Relaxed structures: R32 Ni3S2(21-31) on Pnma TiSi(110)

3 cells of Ni3S2(21-31) on 3 of TiSi(110), with [1-213] along [1-11]; the film is strained by +5.0% and −2.6% in the plane and −1.3% along its normal. The learned potential PET-MAD placed the film on the substrate, for up to three pairs of terminations. DFT then relaxed up to 6 Å on each side of the interface, with the rest of the substrate held and the rest of the film rigid, and the same atoms of each slab alone.

The interface (63 Ni, 42 S, 48 Si and 48 Ti atoms), relaxed in r2SCAN+rVV10:
201
Lattice="4.9881 7.4433 0 -9.9762 7.4433 0 0 0 38.4" pbc="T T F"
Ti -3.042 5.649 7.024
Ti 1.946 5.649 7.024
Ti -3.042 13.092 7.024
Si -5.536 4.837 7.096
Si -0.548 4.837 7.096
Si -5.536 12.28 7.096
Si -8.194 8.117 7.32
Si -3.206 8.117 7.32
Si 1.782 8.117 7.32
Ti -5.611 7.326 7.974
Ti -0.623 7.326 7.974
Ti 4.365 7.326 7.974
Ti 0.637 2.788 8.401
Ti -4.351 10.232 8.401
Ti 0.637 10.232 8.401
Si -1.806 2.088 8.571
Si -6.794 9.532 8.571
Si -1.806 9.532 8.571
Si -4.306 5.229 9.084
Si 0.682 5.229 9.084
Si -4.306 12.672 9.084
Ti -1.872 4.489 9.458
Ti -6.86 11.932 9.458
Ti -1.872 11.932 9.458
Ti -8.126 7.371 9.902
Ti -3.138 7.371 9.902
Ti 1.85 7.371 9.902
Si -5.734 6.614 10.366
Si -0.746 6.614 10.366
Si 4.242 6.614 10.366
Si -8.173 9.805 10.599
Si -3.185 9.805 10.599
Si 1.804 9.805 10.599
Ti -0.634 1.622 11.004
Ti -5.622 9.065 11.004
Ti -0.634 9.065 11.004
Ti -4.353 4.475 11.51
Ti 0.636 4.475 11.51
Ti -4.353 11.918 11.51
Si -1.774 3.738 11.907
Si -6.762 11.181 11.907
Si -1.774 11.181 11.907
Si -9.254 6.939 12.177
Si -4.266 6.939 12.177
Si 0.722 6.939 12.177
Ti -6.843 6.191 12.594
Ti -1.855 6.191 12.594
Ti 3.133 6.191 12.594
Ti -8.121 9.07 13.064
Ti -3.133 9.07 13.064
Ti 1.855 9.07 13.064
Si -0.728 0.877 13.47
Si -5.7 8.326 13.476
Si -0.71 8.317 13.475
Si -3.22 4.105 13.763
Si 1.767 4.101 13.76
Si -3.208 11.529 13.772
Ti -0.631 3.352 14.136
Ti -5.635 10.806 14.172
Ti -0.642 10.762 14.221
Ti -4.404 13.643 14.583
Ti -4.333 6.245 14.66
Ti 0.613 6.219 14.674
Si -6.72 5.471 15.038
Si -1.795 5.448 15.11
Si 3.152 5.476 15.08
Si 0.731 1.217 15.317
Si -4.26 8.732 15.332
Si 0.694 8.668 15.376
Ti -1.872 7.918 15.719
Ti 3.106 7.912 15.765
Ti -6.807 7.951 15.777
Ti 1.879 3.35 16.198
Ti -3.18 3.37 16.192
Ti -3.105 10.853 16.267
Si -0.713 2.636 16.52
Si -5.676 10.124 16.65
Si -3.239 13.341 16.732
Si -0.739 10.003 16.76
Si -3.248 5.867 17.023
Si 1.753 5.765 17.115
Ti -5.615 5.039 17.348
Ti -5.625 12.597 17.267
Ti -0.702 5.061 17.454
Ti -9.337 7.91 17.775
Ti -4.373 8.164 17.809
Ti 0.604 7.96 17.861
Si -6.83 7.111 18.22
Si -1.933 7.57 18.208
Si 0.702 2.964 18.404
Si 3.17 7.196 18.364
Si 0.86 10.395 18.559
Si -4.377 10.771 18.562
Ti -1.769 2.195 18.675
Ti -6.822 9.6 18.84
Ni -3.111 12.715 18.793
Ti -1.909 10.034 19.23
Ni 2.685 5.206 19.308
Ni -3.679 6.202 19.373
S -1.69 5.205 19.62
S -5.187 4.395 19.823
S -5.398 7.659 19.956
Ni 0.635 1.421 20.315
Ni -0.169 3.853 20.338
S -8.694 6.708 20.325
Ni -1.542 7.311 20.339
S 1.969 3.368 20.427
Ni -4.647 9.638 20.433
Ni -2.973 3.678 20.596
S -1.523 2.013 20.88
S 0.279 8.15 21.244
S 3.513 5.779 21.311
S -2.929 10.718 21.337
Ni -7.219 7.964 21.361
Ni -2.921 12.878 22.023
Ni 1.635 6.557 22.15
Ni -1.637 9.07 22.094
Ni 0.439 10.174 22.13
Ni -4.998 11.584 22.108
S -2.906 7.252 22.163
Ni 3.775 7.797 22.196
S 0.295 4.843 22.34
S -6.087 9.7 22.272
Ni 2.537 4.153 22.535
Ni -0.767 6.76 22.641
Ni -3.977 9.172 22.686
S -2.872 3.787 23.008
S -6.1 6.172 23.046
S 0.614 1.237 23.108
Ni 0.693 3.337 23.896
Ni -4.728 4.587 23.91
Ni -2.649 5.861 23.884
Ni -8.006 7.087 23.887
Ni -5.904 8.27 23.91
S -0.932 10.185 23.917
S -4.271 12.678 23.91
Ni -1.377 2.107 23.952
S 2.388 7.719 23.972
Ni 4.565 7.168 24.405
Ni 1.235 9.659 24.413
Ni -2.133 12.162 24.364
S 2.531 4.189 24.803
S -0.816 6.694 24.849
S -4.099 9.158 24.871
S -0.653 3.233 25.715
Ni 0.583 5.074 25.711
S -3.978 5.714 25.715
Ni 2.665 6.304 25.672
Ni -2.742 7.555 25.711
S -7.303 8.195 25.715
Ni -0.661 8.785 25.672
Ni -6.068 10.036 25.711
Ni -3.986 11.266 25.672
Ni 1.519 2.712 26.163
Ni -1.807 5.193 26.163
Ni -5.132 7.674 26.163
S 4.49 7.185 26.614
S 1.165 9.667 26.614
S -2.161 12.148 26.614
S 1.261 6.309 27.355
S -2.064 8.79 27.355
S -5.389 11.271 27.355
Ni -0.392 1.843 27.454
Ni -3.717 4.324 27.454
Ni -7.043 6.805 27.454
Ni 2.559 8.049 27.532
Ni -0.767 10.53 27.532
Ni -4.092 13.011 27.532
Ni 3.482 5.672 27.936
Ni 0.156 8.153 27.936
Ni -3.169 10.634 27.936
S 1.497 2.378 28.376
Ni 1.483 4.489 28.44
S -1.829 4.859 28.376
Ni -1.842 6.97 28.44
S -5.154 7.34 28.376
Ni -5.168 9.451 28.44
S -1.788 1.667 29.366
Ni -0.484 3.426 29.442
S -5.114 4.148 29.366
Ni -3.81 5.908 29.442
S -8.439 6.629 29.366
Ni -7.135 8.389 29.442
Ni 0.323 0.986 29.665
Ni -3.002 3.467 29.665
Ni -6.328 5.948 29.665
Ni 3.155 7.12 29.98
Ni -0.171 9.601 29.98
Ni -3.496 12.082 29.98
S 3.108 5.026 30.069
S -0.217 7.507 30.069
S -3.543 9.988 30.069
Ni 1.064 5.802 30.575
Ni -2.261 8.283 30.575
Ni -5.587 10.764 30.575
Ni 1.845 3.321 30.741
Ni -1.48 5.802 30.741
Ni -4.806 8.283 30.741
S -0.095 4.211 31.467
S -3.42 6.692 31.467
S -6.746 9.173 31.467

The strained slab of R32 Ni3S2(21-31) alone (63 Ni and 42 S atoms), relaxed in r2SCAN+rVV10:
105
Lattice="4.9881 7.4433 0 -9.9762 7.4433 0 0 0 25.6" pbc="T T F"
S 1.585 2.745 6.848
S -1.74 5.226 6.848
S -5.066 7.708 6.848
Ni -0.36 3.597 7.65
Ni -3.685 6.078 7.65
Ni -7.011 8.559 7.65
S -1.599 1.812 7.686
S -4.924 4.293 7.686
S -8.249 6.774 7.686
Ni 1.788 4.667 7.77
Ni -1.537 7.148 7.77
Ni -4.862 9.629 7.77
Ni 0.546 1.257 8.062
Ni -2.78 3.738 8.062
Ni -6.105 6.219 8.062
S 3.503 5.691 8.568
S 0.177 8.172 8.568
S -3.148 10.653 8.568
Ni 1.616 6.562 9.407
Ni 3.676 7.846 9.381
Ni -1.71 9.043 9.407
Ni 0.351 10.327 9.381
Ni -5.035 11.524 9.407
Ni -2.974 12.808 9.381
S 0.38 4.742 9.457
S -2.945 7.223 9.457
S -6.271 9.704 9.457
Ni 2.573 4.2 9.968
Ni -0.753 6.681 9.968
Ni -4.078 9.163 9.968
S 0.498 1.233 10.346
S -2.827 3.714 10.346
S -6.153 6.195 10.346
Ni -1.429 2.116 11.225
Ni 0.658 3.332 11.173
Ni -4.755 4.597 11.225
Ni -2.667 5.814 11.173
Ni -8.08 7.078 11.225
S 2.34 7.705 11.194
Ni -5.993 8.294 11.173
S -0.986 10.187 11.194
S -4.311 12.668 11.194
Ni 4.494 7.179 11.665
Ni 1.169 9.66 11.665
Ni -2.157 12.141 11.665
S 2.48 4.183 12.13
S -0.845 6.664 12.13
S -4.171 9.145 12.13
S -0.705 3.22 12.995
Ni 0.531 5.061 12.991
S -4.03 5.701 12.995
Ni 2.612 6.291 12.951
Ni -2.795 7.542 12.991
S -7.356 8.182 12.995
Ni -0.713 8.772 12.951
Ni -6.12 10.023 12.991
Ni -4.038 11.253 12.951
Ni 1.466 2.699 13.442
Ni -1.859 5.181 13.442
Ni -5.185 7.662 13.442
S 4.438 7.173 13.894
S 1.112 9.654 13.894
S -2.213 12.135 13.894
S 1.209 6.296 14.635
S -2.116 8.777 14.635
S -5.442 11.258 14.635
Ni -0.445 1.83 14.734
Ni -3.77 4.311 14.734
Ni -7.095 6.792 14.734
Ni 2.506 8.036 14.812
Ni -0.819 10.517 14.812
Ni -4.145 12.999 14.812
Ni 3.429 5.659 15.215
Ni 0.104 8.14 15.215
Ni -3.221 10.621 15.215
S 1.444 2.365 15.656
Ni 1.431 4.476 15.72
S -1.881 4.846 15.656
Ni -1.895 6.957 15.72
S -5.206 7.327 15.656
Ni -5.22 9.439 15.72
S -1.841 1.654 16.645
S -5.166 4.135 16.645
S -8.492 6.616 16.645
Ni -0.537 3.414 16.721
Ni -3.862 5.895 16.721
Ni -7.188 8.376 16.721
Ni 0.271 0.973 16.944
Ni -3.055 3.454 16.944
Ni -6.38 5.936 16.944
S 3.056 5.013 17.349
Ni 3.102 7.107 17.259
S -0.27 7.494 17.349
Ni -0.223 9.588 17.259
S -3.595 9.976 17.349
Ni -3.549 12.07 17.259
Ni 1.012 5.789 17.855
Ni -2.314 8.27 17.855
Ni -5.639 10.752 17.855
Ni 1.793 3.308 18.02
Ni -1.533 5.789 18.02
Ni -4.858 8.27 18.02
S -0.147 4.198 18.746
S -3.473 6.679 18.746
S -6.798 9.16 18.746

The interface (63 Ni, 42 S, 48 Si and 48 Ti atoms), relaxed in r2SCAN+rVV10:
201
Lattice="4.9881 7.4433 0 -9.9762 7.4433 0 0 0 38.4" pbc="T T F"
Si -8.141 8.054 6.805
Si -3.152 8.054 6.805
Si 1.836 8.054 6.805
Ti -5.627 7.457 7.422
Ti -0.639 7.457 7.422
Ti 4.349 7.457 7.422
Ti 0.602 2.746 7.923
Ti -4.386 10.189 7.923
Ti 0.602 10.189 7.923
Si -1.855 2.145 8.005
Si -6.843 9.588 8.005
Si -1.855 9.588 8.005
Si -4.355 5.261 8.276
Si 0.633 5.261 8.276
Si -4.355 12.705 8.276
Ti -1.896 4.509 8.934
Ti -6.884 11.953 8.934
Ti -1.896 11.953 8.934
Ti -8.123 7.362 9.333
Ti -3.135 7.362 9.333
Ti 1.853 7.362 9.333
Si -5.708 6.593 9.752
Si -0.72 6.593 9.752
Si 4.268 6.593 9.752
Si -3.172 2.371 10.056
Si -8.161 9.814 10.056
Si -3.172 9.814 10.056
Ti -0.628 1.622 10.43
Ti -5.616 9.065 10.43
Ti -0.628 9.065 10.43
Ti -4.343 4.509 10.872
Ti 0.645 4.509 10.872
Ti -4.343 11.952 10.872
Si -1.756 3.751 11.338
Si -6.744 11.195 11.338
Si -1.756 11.195 11.338
Si -9.251 6.955 11.605
Si -4.263 6.955 11.605
Si 0.725 6.955 11.605
Ti -6.847 6.202 12.025
Ti -1.859 6.202 12.025
Ti 3.129 6.202 12.025
Ti -8.121 9.07 12.477
Ti -3.133 9.07 12.477
Ti 1.855 9.07 12.477
Si -0.722 0.879 12.894
Si -5.71 8.322 12.894
Si -0.722 8.322 12.894
Si -3.216 4.101 13.173
Si 1.772 4.101 13.173
Si -3.216 11.544 13.173
Ti -0.639 3.353 13.59
Ti -5.627 10.796 13.59
Ti -0.639 10.796 13.59
Ti -4.374 13.674 14.01
Ti -4.326 6.229 14.079
Ti 0.621 6.234 14.05
Si -6.747 5.492 14.415
Si -1.772 5.463 14.525
Si 3.199 5.482 14.476
Si -4.273 8.696 14.749
Si 0.706 1.254 14.768
Si 0.716 8.707 14.765
Ti -6.84 7.954 15.12
Ti 3.134 7.939 15.217
Ti -1.856 7.953 15.173
Ti 1.839 3.401 15.643
Ti -3.123 10.837 15.624
Ti -3.148 3.392 15.701
Si -0.756 2.6 16.12
Si -5.726 10.05 16.054
Si -0.684 10.102 16.062
Si -3.221 13.355 16.188
Si 1.739 5.919 16.311
Si -3.178 5.854 16.429
Ti -5.664 5.148 16.651
Ti -5.635 12.519 16.706
Ti -0.638 5.067 16.869
Ti -9.317 7.909 17.25
Ti -4.336 7.973 17.217
Ti 0.639 8.083 17.258
Si -6.797 7.352 17.598
Si -1.775 7.262 17.715
Si 3.185 7.146 17.831
Si 0.768 2.899 17.918
Si -4.383 10.462 17.894
Si -4.432 3.327 18.052
Ti -1.955 9.764 18.189
Ti -2.071 2.163 18.42
Ti -6.765 9.79 18.443
Ti -3.122 12.577 18.468
Ti 1.845 5.032 18.597
Ti -2.98 5.402 19.096
Si -5.489 6.097 19.119
Si -5.667 12.843 19.311
Si -0.614 4.11 19.368
S -9.096 7.038 19.598
S 0.9 8.516 19.641
Ni 0.232 1.748 19.723
Ni 2.459 6.992 20.173
S -2.377 11.063 20.196
Ni -3.857 3.182 20.332
Ni -7.284 5.847 20.647
S -2.309 7.415 20.582
Ni -1.006 9.355 20.562
S -5.693 9.945 20.639
S 0.989 5.18 20.791
Ni -3.465 9.289 20.916
Ni -4.382 11.675 20.874
Ni -6.852 11.86 20.935
Ni -0.107 7.09 21.051
S -2.213 4.117 21.441
S -5.511 6.604 21.69
S -8.755 9.181 21.682
Ni -0.817 2.441 22.087
S 2.979 8.01 22.232
Ni -4.112 4.923 22.261
Ni -2.023 6.186 22.385
Ni -5.36 8.656 22.396
S -0.292 10.502 22.39
Ni 1.257 3.753 22.462
Ni -7.466 7.458 22.509
S -3.75 13.104 22.524
Ni -3.164 2.516 22.733
Ni 0.1 0.163 22.772
Ni -6.494 5.074 22.887
S -0.205 7.061 23.318
S -3.514 9.506 23.308
S -6.851 12.039 23.287
S -3.362 6.064 24.144
Ni 3.259 6.699 24.078
Ni -0.039 9.15 24.142
Ni -3.389 11.637 24.128
S -0.089 3.627 24.178
Ni 1.188 5.467 24.201
Ni -2.133 7.924 24.181
S -6.694 8.608 24.223
Ni -5.461 10.424 24.165
Ni -1.207 5.559 24.629
Ni -4.525 8.037 24.631
Ni -7.855 10.55 24.648
S 0.071 0.112 25.042
S -3.204 2.567 25.016
S -6.538 5.048 25.069
Ni 0.243 2.208 25.904
Ni -3.083 4.689 25.904
S 1.913 6.58 25.947
Ni -6.408 7.17 25.904
Ni 3.149 8.421 25.943
S -1.412 9.061 25.947
Ni -0.176 10.902 25.943
S -4.738 11.542 25.947
Ni -3.502 13.383 25.943
Ni 0.759 8.541 26.394
Ni -2.566 11.022 26.394
Ni -5.892 13.503 26.394
S 2.068 3.09 26.846
S -1.257 5.571 26.846
S -4.583 8.052 26.846
S -1.161 2.213 27.587
S -4.486 4.694 27.587
S -7.811 7.175 27.587
Ni 2.174 5.19 27.686
Ni -1.151 7.671 27.686
Ni -4.477 10.152 27.686
Ni 0.137 3.953 27.764
Ni -3.189 6.434 27.764
Ni -6.514 8.915 27.764
Ni -2.266 4.057 28.167
Ni -5.591 6.538 28.167
Ni -8.917 9.019 28.167
S 0.737 8.206 28.608
S -2.588 10.687 28.608
S -5.913 13.168 28.608
Ni 4.049 7.837 28.672
Ni 0.724 10.318 28.672
Ni -2.602 12.799 28.672
S 0.778 5.014 29.598
S -2.548 7.495 29.598
S -5.873 9.976 29.598
Ni 2.082 6.774 29.673
Ni -1.244 9.255 29.673
Ni -4.569 11.736 29.673
Ni 2.889 4.334 29.896
Ni -0.437 6.815 29.896
Ni -3.762 9.296 29.896
Ni 0.733 3.024 30.212
Ni -2.593 5.505 30.212
Ni -5.918 7.987 30.212
S -2.639 3.411 30.301
S -5.965 5.892 30.301
S -9.29 8.373 30.301
Ni -1.358 1.706 30.807
Ni -4.684 4.187 30.807
Ni -8.009 6.668 30.807
Ni 4.411 6.668 30.973
Ni 1.086 9.149 30.973
Ni -2.24 11.63 30.973
S 2.471 7.558 31.698
S -0.854 10.039 31.698
S -4.18 12.52 31.698
